Relaxed point defects in HfSr2S4 (Pbca)

Each is one defect in a periodic cell, named by the atoms that it adds and removes. Nearby atoms may have rearranged, and its site needn't be the most stable one. Unless it was free, the lattice is the bulk crystal's, which may come from another functional.

One S vacancy (Hf16S63Sr32), relaxed in r2SCAN:
111
Lattice="0 -14.1653 0 0 -14.1653 -15.0281 13.6744 7.0827 0" pbc="T T T"
Hf 10.23 -17.738 -15.003
Hf 3.437 -17.745 -14.938
S 1.984 -22.708 -14.751
S 8.329 -12.193 -14.789
S 1.406 -26.236 -14.691
S 1.351 -19.123 -14.688
S 2.041 -15.669 -14.664
S 8.837 -15.646 -14.554
S 8.161 -19.236 -14.451
S 8.789 -22.69 -14.447
Sr 0.018 -24.311 -12.857
Sr 10.433 -13.748 -12.871
Sr 6.652 -10.823 -12.915
Sr 10.443 -20.792 -12.848
Sr 2.901 -20.744 -12.78
Sr 6.8 -17.116 -12.764
Sr 3.34 -13.674 -12.829
Sr 13.623 -10.151 -12.829
S 13.378 -14.225 -12.564
S 10.733 -10.784 -12.567
S 3.907 -17.919 -12.466
S 10.792 -17.818 -12.542
S 6.323 -14.068 -12.518
S 3.755 -10.671 -12.521
S 13.327 -7.174 -12.545
S 7.256 -10.686 -10.065
S 9.724 -7.205 -10.051
S 3.027 -21.369 -9.981
S 0.481 -17.878 -10.007
S 7.334 -17.893 -10.019
S 2.933 -14.287 -10
S 9.803 -14.278 -10.045
S 0.439 -10.68 -9.989
Sr 0.068 -20.827 -9.664
Sr 3.354 -17.252 -9.674
Sr 10.24 -17.247 -9.719
Sr 0.06 -13.651 -9.701
Sr 6.897 -13.696 -9.684
Sr 3.343 -10.173 -9.663
Sr 10.187 -10.191 -9.739
Sr 6.889 -6.623 -9.535
S 12.295 -8.53 -7.973
S 5.449 -15.628 -7.94
S 4.815 -12.092 -7.923
S 11.64 -12.074 -7.896
S 5.429 -8.56 -7.878
S 4.813 -4.993 -7.902
S 11.635 -4.994 -7.911
S 12.275 -1.445 -7.894
Hf 6.841 -17.693 -7.515
Hf 3.417 -14.169 -7.512
Hf 10.252 -14.159 -7.534
Hf 6.836 -10.633 -7.543
Hf 13.67 -10.625 -7.516
Hf 10.272 -7.089 -7.548
Hf 13.66 -3.531 -7.48
Hf 3.422 -7.078 -7.442
S 8.875 -16.253 -7.159
S 8.233 -12.696 -7.175
S 8.875 -9.178 -7.163
S 1.393 -19.791 -7.078
S 2.024 -16.252 -7.099
S 1.399 -12.684 -7.111
S 2.012 -9.149 -7.065
S 8.225 -5.639 -7.103
Sr 6.814 -14.604 -5.37
Sr 6.841 -7.608 -5.377
Sr 13.63 -7.525 -5.357
Sr 3.501 -11.086 -5.341
Sr 10.263 -11.07 -5.3
Sr 3.515 -3.978 -5.332
Sr 10.231 -4.009 -5.296
Sr 13.545 -0.433 -5.328
S 3.906 -14.061 -5.025
S 6.412 -10.55 -5.036
S 13.173 -10.477 -5.02
S 10.719 -6.985 -5.049
S 3.983 -6.937 -4.997
S 6.414 -3.4 -5.028
S 13.139 -3.411 -5
S 10.633 0.118 -5.005
S 0.518 -6.888 -2.555
S 7.421 -6.841 -2.6
S 0.531 -14.077 -2.519
S 3.055 -10.442 -2.518
S 9.667 -10.393 -2.478
S 7.172 0.007 -2.502
S 3.179 -3.564 -2.449
S 9.674 -3.454 -2.432
Sr 0.102 -11.053 -2.197
Sr 6.789 -11.138 -2.207
Sr 10.357 -7.535 -2.221
Sr 3.388 -7.436 -2.17
Sr 0.153 -3.895 -2.207
Sr 6.762 -3.859 -2.164
Sr 3.473 -0.506 -2.183
Sr 10.112 -0.469 -2.165
S 11.656 1.5 -0.49
S 11.678 -5.605 -0.419
S 12.232 -2.06 -0.425
S 12.263 5.03 -0.401
S 5.517 -9.148 -0.262
Hf 6.948 -7.108 -0.314
S 5.426 -2.075 -0.251
S 4.821 1.498 -0.344
S 4.859 -5.758 -0.125
Hf 13.636 0.009 -0.132
Hf 0.04 -14.162 -0.039
Hf 3.399 -10.589 -0.031
Hf 6.83 -0.017 -0.004
Hf 10.255 3.56 -0.018
